Relaxed point defects in Bi4Sb2Te3 (P-3m1)

Each is one defect in a periodic cell, named by the atoms that it adds and removes. Nearby atoms may have rearranged, and its site needn't be the most stable one. Unless it was free, the lattice is the bulk crystal's, which may come from another functional.

One interstitial Bi atom (Bi29Sb14Te21, charge +4, atomic moments summing to 0.6 μB), loosely relaxed in r2SCAN+rVV10:
64
Lattice="-8.861 7.6738 0 -11.0762 -3.8369 0 -2.2152 3.8369 17.6964" pbc="T T T"
Te -11.116 3.861 0.001
Bi -6.672 -1.286 1.266
Bi -11.106 -1.223 1.986
Bi -17.738 2.485 1.992
Bi -13.303 2.475 2.036
Bi -4.351 2.539 2.018
Bi -8.913 2.64 1.993
Bi -11.01 6.407 2.002
Sb -6.663 1.627 3.736
Sb -17.97 4.974 3.727
Sb -13.032 4.96 3.747
Sb -15.554 1.265 3.796
Sb -11.066 1.282 3.811
Sb -2.199 1.265 3.815
Sb -8.875 5.128 3.812
Bi -15.487 6.445 4.446
Bi -13.3 0.058 5.742
Bi -6.676 3.834 5.925
Bi -11.071 3.88 5.893
Bi -8.822 7.715 5.901
Bi -4.127 0.174 6.047
Bi -15.498 3.542 6.045
Bi -9.132 0.185 6.125
Te -13.257 2.505 7.646
Te -4.4 2.668 7.649
Te -11.229 -1.241 7.654
Te -15.54 6.401 7.662
Te -11.025 6.381 7.709
Te -6.7 6.407 7.707
Te -8.879 2.64 7.761
Te -17.706 5.132 10.145
Te -15.501 1.237 10.189
Te -6.632 1.201 10.152
Te -11.068 1.266 10.204
Te -13.272 5.081 10.163
Te -8.799 5.096 10.21
Te -11.072 8.931 10.204
Bi -15.513 3.823 11.816
Bi -13.304 -0.024 11.894
Bi -6.613 3.737 11.906
Bi -11.051 3.844 11.891
Bi -13.303 7.643 11.883
Bi -17.751 7.675 11.884
Bi -8.849 7.666 11.874
Sb -4.407 2.544 13.937
Sb -13.272 2.602 13.893
Sb -8.848 2.557 13.907
Sb -6.627 6.342 13.877
Sb -19.954 6.374 13.936
Sb -15.535 6.387 13.895
Sb -11.07 6.42 13.902
Bi -17.747 5.036 15.55
Bi -11.109 1.277 15.555
Bi -13.348 5.19 15.557
Bi -8.879 5.166 15.56
Bi -4.371 5.155 15.573
Bi -15.505 8.939 15.571
Bi -11.077 8.949 15.69
Te -15.519 3.847 17.645
Te -6.595 3.859 17.639
Te -17.722 7.582 17.644
Te -13.254 0.024 17.689
Te -11.159 3.875 17.654
Te -8.853 7.622 17.674

Te in place of one Sb atom (Bi64Sb31Te49, charge +1), relaxed in r2SCAN+rVV10:
144
Lattice="0 0 17.6964 17.722 0 0 8.861 15.3477 0" pbc="T T T"
Te 2.217 3.834 0.003
Te 6.645 3.834 0.001
Te 11.077 3.832 0.001
Te 15.508 3.835 0.003
Te 4.43 7.671 0.001
Te 8.862 7.672 0
Te 13.292 7.67 0.002
Te 6.646 11.51 0.002
Te 11.075 11.51 0.002
Te 19.936 11.509 -0.001
Te 8.863 15.345 0.003
Te 17.717 15.342 -0.001
Bi 8.853 2.566 2.024
Bi 17.715 2.563 2.038
Bi 6.639 6.401 2.035
Bi 11.068 6.403 2.035
Bi 8.854 10.238 2.035
Bi 13.284 10.237 2.026
Bi 22.149 10.236 2.024
Bi 4.43 2.568 2.05
Bi 13.277 2.572 2.053
Bi 15.49 6.402 2.053
Bi 19.941 6.402 2.053
Bi 17.716 10.265 2.067
Bi 11.067 14.065 2.052
Bi 15.525 14.061 2.07
Bi 19.904 14.058 2.071
Bi 24.364 14.066 2.054
Sb 2.214 1.272 3.737
Sb 6.65 1.269 3.734
Sb 11.068 1.271 3.733
Sb 15.505 1.275 3.738
Sb 4.431 5.111 3.742
Sb 8.857 5.107 3.733
Sb 13.286 5.113 3.743
Sb 17.721 5.112 3.736
Sb 6.64 8.949 3.733
Sb 11.075 8.949 3.735
Sb 15.505 8.955 3.734
Sb 19.936 8.955 3.733
Sb 8.859 12.781 3.745
Sb 13.295 12.778 3.738
Sb 17.719 12.782 3.749
Sb 22.146 12.781 3.735
Bi 4.408 0.018 5.764
Bi 8.846 0.047 5.807
Bi 13.282 0.018 5.762
Bi 17.705 0.02 5.774
Bi 15.496 3.849 5.774
Bi 19.918 3.848 5.772
Bi 6.634 3.857 5.778
Bi 11.059 3.853 5.773
Bi 8.852 7.689 5.754
Bi 13.274 7.69 5.774
Bi 17.711 7.679 5.763
Bi 22.144 7.688 5.774
Bi 11.059 11.524 5.778
Bi 15.465 11.508 5.809
Bi 19.953 11.506 5.808
Bi 24.355 11.52 5.776
Te 4.424 2.555 7.46
Te 8.856 2.567 7.485
Te 13.285 2.556 7.459
Te 17.715 2.556 7.47
Te 6.643 6.396 7.458
Te 11.069 6.395 7.458
Te 15.504 6.396 7.46
Te 19.931 6.394 7.46
Te 8.855 10.225 7.463
Te 13.277 10.225 7.486
Te 17.719 10.226 7.465
Te 22.156 10.223 7.486
Te 11.072 14.068 7.462
Te 15.499 14.069 7.464
Te 19.935 14.069 7.461
Te 24.359 14.066 7.458
Te 2.221 1.275 10.245
Te 6.649 1.272 10.24
Te 11.085 1.274 10.245
Te 15.512 1.277 10.247
Te 4.434 5.112 10.236
Te 8.868 5.109 10.245
Te 13.293 5.113 10.236
Te 17.724 5.112 10.241
Te 6.651 8.946 10.24
Te 11.082 8.947 10.24
Te 15.516 8.947 10.244
Te 19.939 8.947 10.24
Te 8.866 12.785 10.236
Te 13.3 12.785 10.242
Te 17.728 12.786 10.234
Te 22.159 12.787 10.243
Bi 2.257 3.839 11.917
Bi 6.661 3.808 11.936
Bi 11.083 3.81 11.94
Bi 15.481 3.842 11.919
Bi 17.733 7.647 11.935
Bi 4.437 7.661 11.94
Bi 8.873 7.652 11.933
Bi 13.306 7.662 11.941
Bi 6.652 11.486 11.94
Bi 11.098 11.488 11.938
Bi 15.526 11.491 11.93
Bi 19.948 11.492 11.928
Bi 8.877 15.289 11.924
Bi 13.301 15.328 11.933
Bi 17.738 15.322 11.929
Bi 22.175 15.329 11.937
Sb 4.431 2.555 13.969
Sb 8.862 2.563 13.955
Sb 13.293 2.552 13.973
Te 17.722 2.559 13.971
Sb 6.65 6.394 13.962
Sb 11.077 6.395 13.963
Sb 15.509 6.393 13.969
Sb 19.937 6.393 13.971
Sb 8.864 10.227 13.963
Sb 13.288 10.227 13.953
Sb 17.724 10.23 13.963
Sb 22.161 10.226 13.952
Sb 11.079 14.068 13.969
Sb 15.509 14.067 13.963
Sb 19.938 14.066 13.963
Sb 24.369 14.069 13.971
Bi 2.296 1.226 15.75
Bi 6.662 1.267 15.654
Bi 11.067 1.269 15.654
Bi 4.44 5.104 15.656
Bi 8.865 5.105 15.665
Bi 13.291 5.104 15.658
Bi 6.653 8.937 15.665
Bi 11.08 8.937 15.667
Bi 19.952 8.95 15.653
Bi 15.504 8.951 15.653
Bi 8.868 12.771 15.658
Bi 13.303 12.765 15.653
Bi 17.729 12.776 15.658
Bi 22.156 12.762 15.653
Bi 15.434 1.222 15.762
Bi 17.723 5.191 15.758
Te 4.414 0.006 17.667
Te 13.312 0.006 17.665
Te 17.724 7.647 17.666
Te 15.504 11.504 17.694

Bi in place of one Te atom (Bi65Sb32Te47, charge -1), relaxed in r2SCAN+rVV10:
144
Lattice="0 0 17.6964 17.722 0 0 8.861 15.3477 0" pbc="T T T"
Te 0.002 0.001 -0.001
Te 13.294 0.001 -0.002
Te 2.218 3.837 0
Te 15.508 3.837 -0.001
Te 17.723 7.671 -0.001
Bi 8.854 2.574 2.023
Bi 17.718 2.567 2.037
Bi 6.616 6.39 2.043
Bi 11.098 6.39 2.044
Bi 13.28 10.236 2.024
Bi 17.718 10.237 2.028
Bi 22.154 10.238 2.022
Bi 8.856 10.263 2.041
Bi 15.499 14.08 2.027
Bi 19.937 14.081 2.026
Bi 4.408 2.573 2.056
Bi 13.302 2.573 2.053
Bi 15.506 6.389 2.053
Bi 19.929 6.388 2.055
Bi 11.058 14.087 2.055
Bi 24.376 14.088 2.053
Sb 2.212 1.278 3.741
Sb 6.648 1.276 3.726
Sb 11.075 1.277 3.726
Sb 15.513 1.279 3.744
Sb 4.443 5.123 3.734
Sb 8.857 5.112 3.721
Sb 13.284 5.119 3.737
Sb 17.726 5.109 3.741
Sb 11.075 8.946 3.722
Sb 6.642 8.951 3.722
Sb 15.505 8.952 3.726
Sb 19.941 8.951 3.726
Sb 8.862 12.77 3.735
Sb 13.292 12.783 3.726
Sb 17.723 12.787 3.723
Sb 22.154 12.785 3.726
Bi 4.417 0.015 5.769
Bi 8.849 0.019 5.762
Bi 13.281 0.017 5.767
Bi 6.631 3.855 5.764
Bi 11.074 3.853 5.76
Bi 8.852 7.69 5.76
Bi 13.286 7.685 5.76
Bi 17.715 7.686 5.767
Bi 22.139 7.68 5.763
Bi 11.064 11.532 5.763
Bi 15.496 11.526 5.765
Bi 19.929 11.525 5.763
Bi 24.361 11.531 5.761
Bi 17.702 0.119 5.894
Bi 15.587 3.796 5.899
Bi 19.833 3.79 5.916
Te 4.437 2.552 7.475
Te 8.858 2.562 7.453
Te 13.281 2.558 7.469
Te 6.644 6.396 7.457
Te 11.072 6.398 7.453
Te 15.503 6.403 7.464
Te 19.936 6.4 7.473
Te 8.858 10.229 7.454
Te 13.289 10.233 7.455
Te 17.72 10.233 7.457
Te 22.151 10.232 7.454
Te 11.073 14.064 7.464
Te 15.505 14.069 7.457
Te 19.934 14.069 7.456
Te 24.359 14.065 7.469
Bi 17.71 2.555 7.788
Te 2.216 1.281 10.228
Te 6.654 1.28 10.241
Te 11.069 1.281 10.24
Te 15.503 1.275 10.235
Te 4.437 5.118 10.241
Te 8.864 5.119 10.226
Te 13.291 5.118 10.236
Te 17.725 5.126 10.232
Te 6.651 8.951 10.233
Te 11.081 8.953 10.231
Te 15.509 8.961 10.241
Te 19.943 8.956 10.236
Te 8.865 12.784 10.237
Te 13.299 12.786 10.241
Te 17.727 12.79 10.247
Te 22.155 12.783 10.236
Bi 2.228 3.826 11.933
Bi 6.662 3.824 11.939
Bi 11.077 3.825 11.937
Bi 15.513 3.824 11.929
Bi 4.446 7.665 11.94
Bi 8.871 7.656 11.933
Bi 13.294 7.662 11.938
Bi 17.733 7.686 11.942
Bi 6.656 11.488 11.939
Bi 11.085 11.486 11.941
Bi 15.511 11.493 11.945
Bi 19.952 11.493 11.942
Bi 8.87 15.328 11.931
Bi 13.32 15.318 11.942
Bi 17.73 15.337 11.946
Bi 22.134 15.315 11.94
Sb 4.425 2.565 13.956
Sb 8.862 2.563 13.966
Sb 13.296 2.561 13.955
Sb 17.722 2.561 13.96
Sb 6.647 6.4 13.957
Sb 11.08 6.398 13.956
Sb 15.511 6.394 13.957
Sb 19.934 6.395 13.957
Sb 8.866 10.239 13.954
Sb 13.293 10.235 13.965
Sb 17.72 10.228 13.962
Sb 22.153 10.234 13.966
Sb 11.077 14.078 13.957
Sb 15.5 14.076 13.96
Sb 19.94 14.074 13.962
Sb 24.368 14.078 13.955
Bi 2.22 1.269 15.666
Bi 6.645 1.275 15.666
Bi 11.086 1.276 15.667
Bi 15.51 1.27 15.664
Bi 4.439 5.111 15.66
Bi 8.865 5.12 15.686
Bi 13.291 5.107 15.66
Bi 17.725 5.107 15.665
Bi 6.664 8.937 15.686
Bi 11.07 8.937 15.686
Bi 15.508 8.936 15.668
Bi 19.944 8.94 15.668
Bi 8.867 12.775 15.66
Bi 13.29 12.779 15.668
Bi 17.726 12.779 15.664
Bi 22.165 12.783 15.666
Te 8.865 7.673 17.644
Te 4.43 0.001 17.695
Te 6.65 3.835 17.672
Te 11.078 3.826 17.674
Te 13.293 7.676 17.675
Te 22.155 7.686 17.671
Te 11.078 11.514 17.673
Te 15.511 11.51 17.685
Te 19.928 11.517 17.68
Te 24.365 11.52 17.676
Te 17.721 15.339 17.68

Sb in place of one Te atom (Bi64Sb33Te47, charge -1), relaxed in r2SCAN+rVV10:
144
Lattice="0 0 17.6964 17.722 0 0 8.861 15.3477 0" pbc="T T T"
Te 0.002 0.002 0.001
Te 4.429 0.002 0
Te 13.295 0.002 0
Te 2.218 3.837 0.001
Te 15.508 3.836 0
Te 17.723 7.67 0.001
Bi 8.855 2.575 2.032
Bi 17.718 2.568 2.043
Bi 13.282 10.238 2.033
Bi 17.718 10.238 2.033
Bi 22.154 10.238 2.031
Bi 15.499 14.08 2.034
Bi 19.938 14.081 2.033
Bi 4.41 2.575 2.064
Bi 13.301 2.576 2.061
Bi 6.617 6.391 2.058
Bi 11.098 6.389 2.06
Bi 15.505 6.389 2.06
Bi 19.932 6.389 2.062
Bi 8.858 10.265 2.056
Bi 11.059 14.085 2.062
Bi 24.377 14.086 2.06
Sb 2.212 1.278 3.746
Sb 6.646 1.277 3.734
Sb 11.075 1.278 3.735
Sb 15.512 1.28 3.75
Sb 4.438 5.12 3.746
Sb 8.858 5.111 3.737
Sb 13.289 5.118 3.75
Sb 17.726 5.11 3.746
Sb 11.077 8.948 3.737
Sb 6.642 8.953 3.739
Sb 15.505 8.951 3.734
Sb 19.94 8.951 3.734
Sb 8.862 12.778 3.747
Sb 13.291 12.784 3.734
Sb 17.723 12.788 3.729
Sb 22.155 12.786 3.734
Bi 4.418 0.016 5.777
Bi 8.85 0.02 5.77
Bi 13.28 0.018 5.774
Bi 6.628 3.853 5.774
Bi 11.079 3.854 5.772
Bi 8.854 7.691 5.767
Bi 13.291 7.685 5.771
Bi 17.716 7.689 5.775
Bi 22.137 7.681 5.773
Bi 11.064 11.538 5.774
Bi 15.497 11.528 5.772
Bi 19.929 11.527 5.77
Bi 24.362 11.536 5.773
Bi 17.705 0.141 5.909
Bi 15.607 3.788 5.914
Bi 19.817 3.783 5.925
Te 4.431 2.55 7.488
Te 8.859 2.561 7.463
Te 13.288 2.555 7.482
Te 6.643 6.396 7.464
Te 11.074 6.399 7.463
Te 15.509 6.402 7.479
Te 19.931 6.399 7.485
Te 8.859 10.231 7.464
Te 13.29 10.235 7.463
Te 17.721 10.235 7.465
Te 22.15 10.234 7.463
Te 11.075 14.071 7.479
Te 15.506 14.072 7.466
Te 19.934 14.071 7.465
Te 24.359 14.073 7.481
Sb 17.714 2.558 7.7
Te 2.215 1.282 10.212
Te 6.653 1.281 10.238
Te 11.073 1.282 10.236
Te 15.51 1.276 10.214
Te 4.439 5.119 10.236
Te 8.864 5.119 10.226
Te 13.29 5.119 10.233
Te 17.726 5.119 10.212
Te 6.651 8.951 10.231
Te 11.081 8.952 10.23
Te 15.508 8.958 10.237
Te 19.944 8.954 10.233
Te 8.865 12.784 10.233
Te 13.298 12.786 10.239
Te 17.728 12.792 10.245
Te 22.157 12.784 10.232
Bi 2.227 3.823 11.919
Bi 6.662 3.825 11.937
Bi 11.077 3.826 11.935
Bi 15.517 3.821 11.913
Bi 4.447 7.664 11.937
Bi 8.872 7.657 11.932
Bi 13.294 7.663 11.937
Bi 17.733 7.663 11.924
Bi 6.655 11.489 11.936
Bi 11.085 11.487 11.938
Bi 15.512 11.493 11.942
Bi 19.953 11.493 11.939
Bi 8.872 15.33 11.918
Bi 13.306 15.329 11.926
Bi 17.732 15.34 11.944
Bi 22.154 15.328 11.923
Sb 4.426 2.565 13.955
Sb 8.863 2.566 13.967
Sb 13.297 2.562 13.953
Sb 17.723 2.561 13.955
Sb 6.649 6.4 13.959
Sb 11.079 6.399 13.96
Sb 15.511 6.393 13.954
Sb 19.936 6.394 13.955
Sb 8.866 10.238 13.957
Sb 13.292 10.234 13.964
Sb 17.722 10.227 13.958
Sb 22.156 10.233 13.966
Sb 11.077 14.077 13.954
Sb 15.501 14.077 13.959
Sb 19.944 14.075 13.959
Sb 24.371 14.077 13.954
Bi 2.22 1.27 15.66
Bi 6.646 1.275 15.663
Bi 11.087 1.276 15.663
Bi 15.512 1.27 15.658
Bi 4.438 5.11 15.657
Bi 8.866 5.122 15.688
Bi 13.294 5.109 15.657
Bi 17.726 5.108 15.659
Bi 6.665 8.938 15.686
Bi 11.071 8.938 15.687
Bi 15.509 8.936 15.665
Bi 19.943 8.94 15.662
Bi 8.868 12.778 15.657
Bi 13.291 12.782 15.664
Bi 17.728 12.782 15.652
Bi 22.166 12.784 15.663
Te 8.86 -0.001 17.692
Te 6.65 3.837 17.687
Te 11.078 3.83 17.685
Te 4.435 7.684 17.678
Te 8.866 7.673 17.653
Te 13.292 7.674 17.689
Te 11.078 11.513 17.686
Te 15.507 11.51 17.694
Te 19.934 11.513 17.692
Te 24.367 11.516 17.687
